Relaxed crystal structures

TaW7 (P4/mmm), relaxed in r2SCAN+rVV10:
{"group": "P4/mmm", "cell": {"a": 4.485, "c": 6.35}, "sites": [["Ta", "1a", 0, 0, 0], ["W", "1b", 0, 0, 0.5], ["W", "1c", 0.5, 0.5, 0], ["W", "1d", 0.5, 0.5, 0.5], ["W", "4i", 0, 0.5, 0.2522]]}

TaW2 (Fmmm), relaxed in r2SCAN+rVV10:
{"group": "Fmmm", "cell": {"a": 3.19, "b": 4.551, "c": 13.51}, "sites": [["Ta", "4a", 0, 0, 0], ["W", "8i", 0, 0, 0.3309]]}

Ta4W (I4/m), relaxed in r2SCAN+rVV10:
{"group": "I4/m", "cell": {"a": 7.326, "c": 3.246}, "sites": [["Ta", "8h", 0.2074, 0.4058, 0], ["W", "2a", 0, 0, 0]]}

TaW3 (Immm), relaxed in r2SCAN+rVV10:
{"group": "Immm", "cell": {"a": 3.187, "b": 4.505, "c": 9.028}, "sites": [["Ta", "2a", 0, 0, 0], ["W", "2c", 0.5, 0.5, 0], ["W", "4j", 0.5, 0, 0.2534]]}

Ta13W3 (Amm2), relaxed in r2SCAN+rVV10:
{"group": "Amm2", "cell": {"a": 6.511, "b": 9.242, "c": 9.271}, "sites": [["Ta", "2a", 0, 0, 0], ["Ta", "2a", 0, 0, 0.491], ["Ta", "2b", 0.5, 0, 0.0009], ["Ta", "4c", 0.2527, 0, 0.7437], ["Ta", "4d", 0, 0.2442, 0.2456], ["Ta", "4e", 0.5, 0.2447, 0.2461], ["Ta", "8f", 0.2527, 0.2468, 0.4963], ["W", "2b", 0.5, 0, 0.4928], ["W", "4c", 0.2519, 0, 0.2476]]}

Ta11W5 (Pm), relaxed in r2SCAN+rVV10:
{"group": "Pm", "cell": {"a": 6.495, "b": 6.486, "c": 6.5, "beta": 90.14}, "sites": [["Ta", "1a", 0, 0, 0], ["Ta", "1a", 0.0002, 0, 0.4903], ["Ta", "1a", 0.4906, 0, 0.4903], ["Ta", "1b", 0.0004, 0.5, 0.0015], ["Ta", "1b", 0.4908, 0.5, 0.0008], ["Ta", "2c", 0.248, 0.2522, 0.7436], ["Ta", "2c", 0.7431, 0.2523, 0.2485], ["Ta", "2c", 0.7434, 0.2521, 0.744], ["W", "1a", 0.4923, 0, 0.9983], ["W", "1b", 0.4912, 0.5, 0.4927], ["W", "1b", 0.9982, 0.5, 0.4935], ["W", "2c", 0.2471, 0.2518, 0.2476]]}

Ta7W (R-3m), relaxed in r2SCAN+rVV10:
{"group": "R-3m", "cell": {"a": 9.258, "c": 11.362}, "sites": [["Ta", "6c", 0, 0, 0.1272], ["Ta", "18h", 0.1648, 0.8352, 0.4574], ["Ta", "18h", 0.1647, 0.8353, 0.7076], ["W", "6c", 0, 0, 0.3767]]}
